Relaxed structures from a DFT study of these cases:
- tetrakis(dimethylamido)hafnium adsorbed on a full inhibitor layer of CF3COOH (bound by CF3COOH + OH* → C2O2F3* + H2O; 4.2 per nm²) on amorphous HfO2 with 6.7 OH per nm²
- the reaction Hf(NMe2)4 → HfC8H24N4(H)* (in which the surface's O-H bond parts, with what it took from the surface in brackets; Hf(NMe2)4 = tetrakis(dimethylamido)hafnium) at a full inhibitor layer of CF3COOH (bound by CF3COOH + OH* → C2O2F3* + H2O; 4.2 per nm²) on amorphous HfO2 with 6.7 OH per nm²
- the reaction [C2F3O2]* + Hf(NMe2)4 → NMe2* + [C2F3O2]Hf(NMe2)3* (Hf(NMe2)4 = tetrakis(dimethylamido)hafnium) at a full inhibitor layer of CF3COOH (bound by CF3COOH + OH* → C2O2F3* + H2O; 4.2 per nm²) on amorphous HfO2 with 6.7 OH per nm²
- the reaction O-H* + Hf(NMe2)4 → O-Hf(NMe2)3* + HNMe2 (Hf(NMe2)4 = tetrakis(dimethylamido)hafnium) at a full inhibitor layer of CF3COOH (bound by CF3COOH + OH* → C2O2F3* + H2O; 4.2 per nm²) on amorphous HfO2 with 6.7 OH per nm²
- tetrakis(dimethylamido)hafnium adsorbed on a full inhibitor layer of CF3COOH (bound by CF3COOH + OH* → C2O2F3* + H2O; 4.2 per nm²), less one molecule per cell, on amorphous HfO2 with 6.7 OH per nm²
- the reaction Hf(NMe2)4 → HfC8H24N4(H)* (in which the surface's O-H bond parts, with what it took from the surface in brackets; Hf(NMe2)4 = tetrakis(dimethylamido)hafnium) at a full inhibitor layer of CF3COOH (bound by CF3COOH + OH* → C2O2F3* + H2O; 4.2 per nm²), less one molecule per cell, on amorphous HfO2 with 6.7 OH per nm²
- the reaction [C2F3O2]* + Hf(NMe2)4 → NMe2* + [C2F3O2]Hf(NMe2)3* (Hf(NMe2)4 = tetrakis(dimethylamido)hafnium) at a full inhibitor layer of CF3COOH (bound by CF3COOH + OH* → C2O2F3* + H2O; 4.2 per nm²), less one molecule per cell, on amorphous HfO2 with 6.7 OH per nm²
- the reaction O-H* + Hf(NMe2)4 → O-Hf(NMe2)3* + HNMe2 (Hf(NMe2)4 = tetrakis(dimethylamido)hafnium) at a full inhibitor layer of CF3COOH (bound by CF3COOH + OH* → C2O2F3* + H2O; 4.2 per nm²), less one molecule per cell, on amorphous HfO2 with 6.7 OH per nm²

They can include metastable forms and reference structures, such as a clean host or a free molecule. Learned potentials proposed many of the starting structures, and made any amorphous part.

A slab (C16F15H26Hf29N3O68), relaxed in r2SCAN+rVV10 with the first 49 atoms held:
157
Lattice="11.0452 0 0 -0.3012 10.8186 0 0 0 32.5" pbc="T T F"
H 3.936 6.808 6
O 4.147 7.473 6.655
H 0.503 1.544 7.021
H 2.618 3.776 7.005
O 1.034 0.885 7.479
O 1.971 3.436 7.627
H 6.892 8.544 7.691
O 1.544 9.102 7.869
O 9.528 8.735 8.066
Hf 3.057 7.979 8.209
H 4.377 10.627 8.22
O 2.018 6.307 8.3
O 4.565 9.685 8.312
O 6.901 8.257 8.61
Hf -0.088 9.996 8.559
O 10.165 4.413 8.75
Hf 2.333 1.742 8.914
O 4.261 1.958 8.916
Hf 1.026 4.792 8.981
H 6.879 6.044 8.958
O 9.872 0.572 9.287
O 6.962 5.309 9.578
O 7.571 2.533 9.751
Hf 8.725 8.243 9.782
O 1.72 0.124 9.932
Hf 5.617 9.168 10.042
O 1.548 3.061 10.13
Hf 8.717 4.309 10.109
O 3.958 7.954 10.117
Hf 5.618 2.347 10.356
O 9.403 6.454 10.389
O 10.53 9.066 10.431
O 5.564 0.263 10.567
Hf 8.797 1.012 10.78
O 7.66 9.826 10.836
O 0.983 5.385 10.872
O 5.046 4.194 10.951
O 6.887 7.56 10.973
O 9.74 2.813 11.216
Hf 6.206 5.764 11.69
O 1.466 8.172 11.661
Hf 0.733 10.249 11.7
Hf -0.152 6.857 11.828
Hf 0.517 3.438 11.92
O 7.726 4.499 11.956
O 4.279 2.079 12.061
O 6.846 1.814 12.203
Hf 3.387 7.977 12.179
O 5.192 9.052 12.168
O 9.993 0.157 12.218
O 1.01 1.487 12.302
O 4.172 6.137 12.37
O 10.244 5.056 12.57
O 2.844 10.176 12.623
Hf 5.155 0.298 12.692
Hf 4.016 3.974 12.772
O 9.401 8.107 12.772
Hf 7.364 8.707 12.764
O 2.042 4.124 13.226
O 6.796 6.861 13.44
Hf 7.435 3.189 13.569
O 5.775 4.327 13.584
O 6.642 10.437 13.597
O 0.455 9.89 13.675
Hf 10.744 1.059 13.945
O 0.451 6.824 13.892
O -0.063 3.137 14.046
O 8.815 1.725 14.161
O 3.011 8.074 14.304
Hf 10.264 5.114 14.546
O 4.372 0.289 14.724
O 3.749 3.081 14.711
Hf 10.165 8.59 14.697
Hf 2.218 10.075 14.721
O 8.277 4.727 14.841
O 1.576 1.182 14.901
O 7.938 8.667 14.894
O 6.554 1.932 15.096
Hf 1.773 3.219 15.106
Hf 7.963 0.207 15.236
Hf 7.545 6.658 15.322
O 9.612 10.479 15.262
H 4.997 6.87 15.404
Hf 1.806 6.833 15.481
O 9.598 6.814 15.527
O 0.813 4.925 15.746
O 0.947 8.696 15.776
Hf 4.8 1.92 15.88
O 3.288 5.56 15.961
O 5.646 6.751 16.118
O 10.58 2.214 16.446
O 6.441 10.213 16.817
O 8.557 1.377 16.993
O 2.767 2.149 17.008
O 2.346 10.727 16.992
C 9.546 2.15 17.122
O 5.305 3.664 17.089
C 2.378 1.017 17.465
O 7.906 6.584 17.48
Hf 4.434 5.538 17.55
O 1.406 6.951 17.627
O 5.262 0.816 17.703
H 6.04 3.462 17.685
C 5.735 10.653 17.748
O 3.513 7.512 18.11
F 8.12 3.722 18.168
C 9.349 3.142 18.291
F 10.245 4.121 18.292
C 2.285 7.415 18.378
F 0.417 0.354 18.616
C 7.384 6.276 18.564
C 1.54 1.061 18.762
O 6.224 5.85 18.762
F 6.078 8.631 18.921
F 1.216 2.31 19.086
O 3.449 4.929 19.086
C 5.863 9.933 19.104
F 9.369 2.517 19.467
F 9.556 6.628 19.485
F 0.706 8.7 19.578
C 1.755 7.895 19.749
F 2.257 0.532 19.761
H 4.679 2.321 19.773
C 8.29 6.415 19.822
F 4.774 10.09 19.844
F 6.914 10.448 19.759
H 6.416 2.507 20.096
F 2.678 8.54 20.449
F 1.339 6.829 20.461
C 5.427 2.384 20.573
H 0.444 4.564 20.604
F 8.224 5.297 20.558
F 7.88 7.438 20.584
H 5.434 1.413 21.085
Hf 3.501 4.594 21.06
H 5.615 6.504 21.14
H -0.043 3.038 21.344
N 5.125 3.467 21.482
C 0.502 3.974 21.521
H 4.851 8.011 21.664
N 1.878 3.717 21.897
C 5.047 6.968 21.951
H 7.092 3.662 22.231
N 3.825 6.23 22.199
H -0.038 4.523 22.308
C 6.059 3.532 22.583
H 1.505 1.825 22.771
H 5.7 6.983 22.837
C 1.953 2.799 23.017
H 2.744 7.846 23.029
H 6.034 2.611 23.184
H 5.814 4.37 23.237
H 2.991 2.627 23.307
C 3.037 6.811 23.261
H 2.128 6.229 23.421
H 1.417 3.193 23.893
H 3.598 6.839 24.207

A slab (C18F15H33Hf29N4O68), relaxed in r2SCAN+rVV10 with the first 49 atoms held:
167
Lattice="11.0452 0 0 -0.3012 10.8186 0 0 0 32.5" pbc="T T F"
H 3.936 6.808 6
O 4.147 7.473 6.655
H 0.503 1.544 7.021
H 2.618 3.776 7.005
O 1.034 0.885 7.479
O 1.971 3.436 7.627
H 6.892 8.544 7.691
O 1.544 9.102 7.869
O 9.528 8.735 8.066
Hf 3.057 7.979 8.209
H 4.377 10.627 8.22
O 2.018 6.307 8.3
O 4.565 9.685 8.312
O 6.901 8.257 8.61
Hf -0.088 9.996 8.559
O 10.165 4.413 8.75
Hf 2.333 1.742 8.914
O 4.261 1.958 8.916
Hf 1.026 4.792 8.981
H 6.879 6.044 8.958
O 9.872 0.572 9.287
O 6.962 5.309 9.578
O 7.571 2.533 9.751
Hf 8.725 8.243 9.782
O 1.72 0.124 9.932
Hf 5.617 9.168 10.042
O 1.548 3.061 10.13
Hf 8.717 4.309 10.109
O 3.958 7.954 10.117
Hf 5.618 2.347 10.356
O 9.403 6.454 10.389
O 10.53 9.066 10.431
O 5.564 0.263 10.567
Hf 8.797 1.012 10.78
O 7.66 9.826 10.836
O 0.983 5.385 10.872
O 5.046 4.194 10.951
O 6.887 7.56 10.973
O 9.74 2.813 11.216
Hf 6.206 5.764 11.69
O 1.466 8.172 11.661
Hf 0.733 10.249 11.7
Hf -0.152 6.857 11.828
Hf 0.517 3.438 11.92
O 7.726 4.499 11.956
O 4.279 2.079 12.061
O 6.846 1.814 12.203
Hf 3.387 7.977 12.179
O 5.192 9.052 12.168
O 10 0.202 12.231
O 4.174 6.146 12.35
O 1.041 1.494 12.37
O 10.271 5.049 12.577
O 2.822 10.195 12.59
Hf 5.174 0.326 12.709
Hf 3.994 3.971 12.727
O 9.368 8.117 12.782
Hf 7.345 8.705 12.791
O 2.048 4.134 13.211
O 5.771 4.382 13.542
O 6.798 6.846 13.458
Hf 7.427 3.164 13.577
O 6.648 10.448 13.649
O 0.41 9.905 13.692
O 0.383 6.867 13.911
Hf 10.757 1.062 13.989
O -0.045 3.129 14.101
O 8.804 1.731 14.188
O 2.862 8.093 14.202
Hf 10.329 5.105 14.548
O 3.848 2.989 14.567
O 4.352 0.235 14.693
Hf 10.078 8.604 14.727
Hf 2.234 10.039 14.655
O 8.355 4.68 14.793
H 5.739 4.975 14.936
O 7.876 8.634 14.927
O 6.411 1.974 14.995
O 1.639 1.154 15.098
Hf 1.881 3.209 15.126
Hf 7.891 0.294 15.295
Hf 7.54 6.578 15.322
O 9.544 10.515 15.28
Hf 1.75 6.935 15.506
O 9.555 6.777 15.599
O 0.947 4.981 15.704
O 0.814 8.714 15.836
O 5.947 5.365 15.861
O 3.432 5.973 15.865
Hf 4.659 1.814 15.969
O 10.614 2.327 16.584
O 3.154 9.348 16.642
O 3.119 3.24 16.848
O 8.424 1.871 16.886
O 6.264 0.245 16.97
C 9.493 2.509 17.067
Hf 4.341 4.866 17.11
H 6.526 3.147 17.316
O 5.563 3.108 17.377
O 7.275 7.026 17.453
O 7.831 10.062 17.538
O 3.652 0.56 17.569
C 3.37 10.121 17.581
F 10.118 4.723 17.729
O 1.382 6.789 17.751
C 6.841 10.726 17.836
C 9.351 3.687 18.067
F 8.08 4.142 18.142
C 6.764 6.471 18.446
H 0.648 10.447 18.402
O 5.687 5.846 18.541
H 9.942 10.567 18.596
H 1.842 3.313 18.652
O 3.027 5.546 18.671
C 1.946 6.195 18.673
H 10.754 9.003 18.745
H 0.994 1.79 18.832
F 4.756 8.624 18.785
C 3.693 9.422 18.921
C -0.205 10.069 18.974
C 7.056 0.444 19.289
H 3.288 1.517 19.297
F 9.696 3.302 19.31
F 2.661 8.68 19.339
C 1.54 2.561 19.379
F 6.065 1.318 19.471
F 8.202 1.065 19.605
F 8.85 6.825 19.562
C 7.553 6.606 19.777
F 3.949 10.301 19.903
N 2.731 1.957 20.036
H 3.882 3.749 20.02
H 0.904 3.002 20.143
C 1.246 6.228 20.061
F 0.339 5.242 20.155
F 6.6 10.257 20.162
F 0.608 7.376 20.273
N -0.018 10.3 20.4
F 7.432 5.508 20.532
F 7.064 7.641 20.484
C 3.57 2.969 20.714
H 8.993 10.161 20.994
H 4.455 2.485 21.124
F 2.13 6.054 21.057
H 9.918 8.659 21.155
C 9.975 9.747 21.242
Hf 1.608 0.576 21.393
H 9.98 1.862 21.4
H 2.993 3.435 21.514
H 10.285 3.404 22.208
C 10.346 2.313 22.324
H 3.376 8.335 22.299
H 1.609 8.363 22.333
H 10.171 9.983 22.299
N 2.502 10.245 22.521
N 0.663 1.886 22.608
H 4.596 10.503 22.701
C 2.502 8.818 22.758
H 3.944 1.157 22.915
C 3.956 0.077 23.111
H 9.661 2.026 23.134
H 2.529 8.594 23.834
C 1.132 2.418 23.871
H 1.142 3.517 23.861
H 2.145 2.074 24.09
H 3.681 10.769 24.203
H 0.488 2.105 24.705

A slab (C18F15H33Hf29N4O68), relaxed in r2SCAN+rVV10 with the first 49 atoms held:
167
Lattice="11.0452 0 0 -0.3012 10.8186 0 0 0 32.5" pbc="T T F"
H 3.936 6.808 6
O 4.147 7.473 6.655
H 0.503 1.544 7.021
H 2.618 3.776 7.005
O 1.034 0.885 7.479
O 1.971 3.436 7.627
H 6.892 8.544 7.691
O 1.544 9.102 7.869
O 9.528 8.735 8.066
Hf 3.057 7.979 8.209
H 4.377 10.627 8.22
O 2.018 6.307 8.3
O 4.565 9.685 8.312
O 6.901 8.257 8.61
Hf -0.088 9.996 8.559
O 10.165 4.413 8.75
Hf 2.333 1.742 8.914
O 4.261 1.958 8.916
Hf 1.026 4.792 8.981
H 6.879 6.044 8.958
O 9.872 0.572 9.287
O 6.962 5.309 9.578
O 7.571 2.533 9.751
Hf 8.725 8.243 9.782
O 1.72 0.124 9.932
Hf 5.617 9.168 10.042
O 1.548 3.061 10.13
Hf 8.717 4.309 10.109
O 3.958 7.954 10.117
Hf 5.618 2.347 10.356
O 9.403 6.454 10.389
O 10.53 9.066 10.431
O 5.564 0.263 10.567
Hf 8.797 1.012 10.78
O 7.66 9.826 10.836
O 0.983 5.385 10.872
O 5.046 4.194 10.951
O 6.887 7.56 10.973
O 9.74 2.813 11.216
Hf 6.206 5.764 11.69
O 1.466 8.172 11.661
Hf 0.733 10.249 11.7
Hf -0.152 6.857 11.828
Hf 0.517 3.438 11.92
O 7.726 4.499 11.956
O 4.279 2.079 12.061
O 6.846 1.814 12.203
Hf 3.387 7.977 12.179
O 5.192 9.052 12.168
O 9.999 0.204 12.233
O 4.172 6.146 12.349
O 1.044 1.493 12.373
O 10.271 5.049 12.575
O 2.822 10.194 12.59
Hf 5.172 0.326 12.709
Hf 3.994 3.97 12.726
O 9.369 8.115 12.781
Hf 7.345 8.704 12.795
O 2.048 4.141 13.209
O 5.77 4.386 13.54
O 6.795 6.844 13.459
Hf 7.424 3.168 13.577
O 0.409 9.905 13.694
O 6.646 10.448 13.658
O 0.38 6.867 13.914
Hf 10.756 1.062 13.991
O -0.041 3.13 14.097
O 8.806 1.742 14.196
O 2.862 8.092 14.203
Hf 10.331 5.105 14.546
O 3.849 2.983 14.56
O 4.344 0.245 14.689
Hf 10.075 8.601 14.73
Hf 2.235 10.04 14.654
O 8.358 4.682 14.782
H 5.737 4.969 14.938
O 7.881 8.622 14.92
O 6.411 1.989 15.004
O 1.634 1.154 15.108
Hf 1.884 3.209 15.118
Hf 7.887 0.313 15.297
Hf 7.539 6.572 15.322
O 9.536 10.516 15.278
Hf 1.75 6.937 15.51
O 9.554 6.769 15.614
O 0.946 4.978 15.709
O 0.81 8.713 15.839
O 5.948 5.355 15.863
O 3.433 5.981 15.886
Hf 4.655 1.813 15.981
O 10.596 2.348 16.578
O 3.144 9.354 16.643
O 3.135 3.234 16.837
O 6.211 0.247 16.935
O 8.418 1.871 16.926
C 9.486 2.52 17.085
Hf 4.346 4.865 17.119
H 6.531 3.143 17.329
O 5.569 3.101 17.402
O 7.222 7.094 17.433
O 7.777 10.065 17.482
O 3.627 0.553 17.604
C 3.289 10.115 17.608
O 1.391 6.788 17.746
C 6.769 10.692 17.8
F 8.144 4.322 17.921
F 10.283 4.622 17.951
C 9.331 3.699 18.088
C 6.687 6.603 18.445
H 0.27 10.509 18.442
H 1.188 1.678 18.462
O 5.671 5.88 18.54
H 1.78 3.321 18.593
O 3.001 5.506 18.679
C 1.932 6.176 18.669
H 9.592 10.44 18.808
F 4.268 8.384 18.911
H 10.596 8.996 18.957
C 3.393 9.392 18.973
C 10.572 10.077 19.116
C 1.481 2.451 19.169
C 6.922 0.29 19.283
F 2.2 8.89 19.32
H 3.219 1.416 19.366
F 9.368 3.256 19.359
F 5.924 1.15 19.49
F 8.05 0.875 19.706
F 8.312 7.84 19.694
H 0.638 2.712 19.813
C 7.371 6.907 19.805
H 3.936 3.602 19.897
N 2.61 1.942 19.999
F 6.422 10.024 20.049
F 3.764 10.209 19.969
C 1.247 6.216 20.064
F 0.243 7.084 20.122
F 7.948 5.791 20.285
F 0.756 5.007 20.395
N -0.183 10.424 20.498
C 3.425 2.994 20.641
F 6.47 7.315 20.71
F 2.145 6.541 21.01
H 2.784 3.643 21.238
H 4.175 2.522 21.277
H 8.931 10.093 21.323
Hf 1.391 0.784 21.45
H 10.056 8.727 21.491
C 9.98 9.819 21.485
H 9.607 1.884 21.566
H 9.893 3.566 22.022
H 1.504 8.659 22.205
C 10.056 2.524 22.327
H 3.253 8.667 22.44
N 0.428 2.237 22.479
H 10.247 10.166 22.5
N 2.308 10.545 22.658
C 2.308 9.1 22.794
H 4.344 10.77 23.167
H 3.676 1.418 23.328
H 9.514 2.365 23.271
H 0.93 4.133 23.259
C 3.655 0.332 23.456
C 1.018 3.066 23.511
H 2.08 2.845 23.642
H 2.175 8.797 23.842
H 3.521 0.131 24.528
H 0.528 2.914 24.483

A slab (C10F15H9Hf28O68), relaxed in r2SCAN+rVV10 with the first 49 atoms held:
130
Lattice="11.0452 0 0 -0.3012 10.8186 0 0 0 27.5" pbc="T T F"
H 3.936 6.808 6
O 4.147 7.473 6.655
H 0.503 1.544 7.021
H 2.618 3.776 7.005
O 1.034 0.885 7.479
O 1.971 3.436 7.627
H 6.892 8.544 7.691
O 1.544 9.102 7.869
O 9.528 8.735 8.066
Hf 3.057 7.979 8.209
H 4.377 10.627 8.22
O 2.018 6.307 8.3
O 4.565 9.685 8.312
O 6.901 8.257 8.61
Hf -0.088 9.996 8.559
O 10.165 4.413 8.75
Hf 2.333 1.742 8.914
O 4.261 1.958 8.916
Hf 1.026 4.792 8.981
H 6.879 6.044 8.958
O 9.872 0.572 9.287
O 6.962 5.309 9.578
O 7.571 2.533 9.751
Hf 8.725 8.243 9.782
O 1.72 0.124 9.932
Hf 5.617 9.168 10.042
O 1.548 3.061 10.13
Hf 8.717 4.309 10.109
O 3.958 7.954 10.117
Hf 5.618 2.347 10.356
O 9.403 6.454 10.389
O 10.53 9.066 10.431
O 5.564 0.263 10.567
Hf 8.797 1.012 10.78
O 7.66 9.826 10.836
O 0.983 5.385 10.872
O 5.046 4.194 10.951
O 6.887 7.56 10.973
O 9.74 2.813 11.215
Hf 6.206 5.764 11.69
O 1.466 8.172 11.661
Hf 0.733 10.249 11.7
Hf -0.152 6.857 11.828
Hf 0.517 3.438 11.92
O 7.726 4.499 11.956
O 4.279 2.079 12.061
O 6.846 1.814 12.203
Hf 3.387 7.977 12.179
O 5.192 9.052 12.168
O 10.003 0.195 12.228
O 1.042 1.491 12.357
O 4.172 6.132 12.354
O 10.265 5.052 12.566
O 2.833 10.173 12.585
Hf 5.191 0.314 12.69
Hf 4.018 3.965 12.761
O 9.375 8.11 12.778
Hf 7.351 8.711 12.788
O 2.07 4.105 13.229
O 6.785 6.856 13.455
Hf 7.452 3.164 13.57
O 5.783 4.371 13.569
O 6.654 10.454 13.643
O 0.428 9.903 13.689
O 0.395 6.847 13.912
Hf 10.769 1.06 13.991
O -0.042 3.143 14.05
O 8.823 1.74 14.167
O 2.89 8.071 14.222
Hf 10.301 5.118 14.541
O 4.366 0.255 14.65
Hf 10.092 8.606 14.721
Hf 2.251 10.021 14.654
O 3.847 3.098 14.756
O 8.335 4.705 14.76
O 7.882 8.647 14.908
O 1.689 1.157 15.044
O 6.455 1.985 15.019
H 5.756 4.972 14.971
Hf 1.809 3.209 15.114
Hf 7.92 0.297 15.293
Hf 7.544 6.606 15.314
O 9.561 10.507 15.251
Hf 1.744 6.917 15.515
O 9.551 6.786 15.588
O 0.875 4.955 15.742
O 3.388 5.837 15.825
O 0.821 8.7 15.808
O 5.96 5.392 15.883
Hf 4.719 1.754 15.956
O 10.718 2.186 16.369
O 3.102 9.439 16.68
O 6.262 0.199 16.88
O 8.553 1.841 16.898
C 9.685 2.366 17.037
O 2.959 3.209 17.006
Hf 4.381 4.926 17.147
O 5.502 3.131 17.404
H 6.468 3.176 17.377
O 7.252 7.158 17.403
O 7.864 10.088 17.425
O 3.633 0.67 17.536
F 9.328 4.617 17.648
C 3.112 10.256 17.619
O 1.451 6.811 17.709
H 2.568 2.884 17.827
C 6.791 10.582 17.759
C 9.768 3.435 18.152
C 6.666 6.714 18.408
O 5.584 6.078 18.46
F -0.019 3.62 18.567
C 1.916 6.139 18.639
O 2.993 5.481 18.664
C 2.741 9.697 19.011
F 1.416 9.515 19.054
F 9.012 3.138 19.205
F 3.34 8.514 19.209
C 6.435 10.709 19.25
F 5.962 0.949 19.478
F 5.76 9.6 19.617
F 10.86 6.317 19.744
F 8.241 7.901 19.748
C 7.366 6.904 19.778
C 1.112 6.125 19.968
F 3.084 10.519 19.998
F 7.527 10.804 19.993
F 8.02 5.762 20.055
F 1.272 4.965 20.609
F 6.483 7.124 20.747
F 1.552 7.103 20.77

A slab (C18F15H33Hf29N4O68), relaxed in r2SCAN+rVV10 with the first 49 atoms held:
167
Lattice="11.0452 0 0 -0.3012 10.8186 0 0 0 32.5" pbc="T T F"
H 3.936 6.808 6
O 4.147 7.473 6.655
H 0.503 1.544 7.021
H 2.618 3.776 7.005
O 1.034 0.885 7.479
O 1.971 3.436 7.627
H 6.892 8.544 7.691
O 1.544 9.102 7.869
O 9.528 8.735 8.066
Hf 3.057 7.979 8.209
H 4.377 10.627 8.22
O 2.018 6.307 8.3
O 4.565 9.685 8.312
O 6.901 8.257 8.61
Hf -0.088 9.996 8.559
O 10.165 4.413 8.75
Hf 2.333 1.742 8.914
O 4.261 1.958 8.916
Hf 1.026 4.792 8.981
H 6.879 6.044 8.958
O 9.872 0.572 9.287
O 6.962 5.309 9.578
O 7.571 2.533 9.751
Hf 8.725 8.243 9.782
O 1.72 0.124 9.932
Hf 5.617 9.168 10.042
O 1.548 3.061 10.13
Hf 8.717 4.309 10.109
O 3.958 7.954 10.117
Hf 5.618 2.347 10.356
O 9.403 6.454 10.389
O 10.53 9.066 10.431
O 5.564 0.263 10.567
Hf 8.797 1.012 10.78
O 7.66 9.826 10.836
O 0.983 5.385 10.872
O 5.046 4.194 10.951
O 6.887 7.56 10.973
O 9.74 2.813 11.216
Hf 6.206 5.764 11.69
O 1.466 8.172 11.661
Hf 0.733 10.249 11.7
Hf -0.152 6.857 11.828
Hf 0.517 3.438 11.92
O 7.726 4.499 11.956
O 4.279 2.079 12.061
O 6.846 1.814 12.203
Hf 3.387 7.977 12.179
O 5.192 9.052 12.168
O 10.008 0.201 12.224
O 1.046 1.498 12.368
O 4.175 6.134 12.356
O 10.26 5.053 12.57
O 2.825 10.163 12.579
Hf 5.203 0.319 12.685
Hf 4.016 3.968 12.754
O 9.369 8.11 12.781
Hf 7.347 8.697 12.799
O 2.059 4.132 13.223
O 6.779 6.841 13.471
Hf 7.439 3.181 13.571
O 5.771 4.365 13.589
O 6.661 10.448 13.635
O 0.421 9.908 13.682
O 0.39 6.861 13.914
Hf 10.76 1.058 13.989
O -0.047 3.144 14.067
O 8.817 1.738 14.169
O 2.933 8.057 14.233
Hf 10.311 5.136 14.541
O 4.359 0.262 14.627
Hf 2.246 10.022 14.633
O 3.802 3.075 14.698
Hf 10.096 8.587 14.723
O 8.332 4.698 14.792
O 7.87 8.629 14.922
O 6.452 1.978 15.002
O 1.672 1.15 15.068
Hf 1.805 3.209 15.108
Hf 7.92 0.287 15.286
H 5.639 5.004 15.263
Hf 7.517 6.58 15.34
O 9.558 10.495 15.252
Hf 1.803 6.926 15.541
O 9.535 6.778 15.602
O 0.916 4.983 15.713
O 0.843 8.709 15.777
Hf 4.706 1.793 15.901
O 5.927 5.455 16.1
O 3.384 5.95 16.254
O 10.68 2.199 16.414
O 3.103 9.464 16.679
O 6.235 0.173 16.849
O 8.509 1.805 16.892
O 2.93 3.285 17.022
C 9.628 2.349 17.054
H 6.448 3.321 17.109
O 5.507 3.189 17.291
O 3.595 0.729 17.461
O 7.357 7.168 17.472
O 7.835 10.08 17.453
Hf 4.367 4.973 17.572
O 1.309 6.96 17.643
C 3.026 10.326 17.568
C 6.735 10.541 17.741
H 2.528 2.812 17.759
F 8.829 4.417 17.882
C 9.638 3.381 18.204
F 10.867 3.867 18.42
C 6.717 6.907 18.501
O 5.563 6.413 18.614
C 1.525 6.336 18.686
F 1.103 9.913 18.82
C 2.436 9.883 18.918
O 2.524 5.629 19.005
F 10.267 6.488 19.002
H 4.112 2.11 19.078
F 2.826 8.644 19.218
C 6.279 10.6 19.206
F 9.187 2.86 19.349
H 6.505 3.632 19.379
F 5.447 9.555 19.432
F 5.904 0.902 19.457
H 2.685 2.933 19.692
C 0.359 6.507 19.689
F 8.355 8.141 19.725
C 3.768 2.804 19.837
N 4.449 4.106 19.788
C 7.461 7.174 19.844
F 2.792 10.692 19.924
F 7.291 10.529 20.053
C 5.852 3.929 20.206
F 8.089 6.046 20.219
F 0.44 7.675 20.334
H 0.85 2.788 20.405
H 6.231 4.853 20.629
F 0.318 5.53 20.606
H 3.904 2.3 20.806
F 6.615 7.495 20.83
H 5.941 3.159 20.976
H 4.367 7.671 21.015
C 0.763 2.718 21.489
Hf 3.152 4.828 21.462
H 10.762 2.953 21.73
H 3.137 8.763 21.65
H 0.939 1.669 21.777
C 3.708 7.852 21.865
N 2.83 6.727 22.089
N 1.671 3.619 22.165
H 4.336 8.067 22.745
H 1.268 7.926 22.839
N 4.5 4.296 22.889
H 5.437 6.178 22.971
H 3.85 2.308 23.108
H 6.539 4.805 23.135
C 1.85 7.036 23.113
H 5.614 2.51 23.158
H 1.145 6.214 23.245
C 4.653 2.968 23.443
C 5.533 5.176 23.39
C 1.41 3.599 23.594
H 0.397 3.962 23.825
H 1.488 2.578 23.997
H 2.127 4.222 24.133
H 2.328 7.239 24.084
H 4.63 2.992 24.543
H 5.491 5.265 24.486
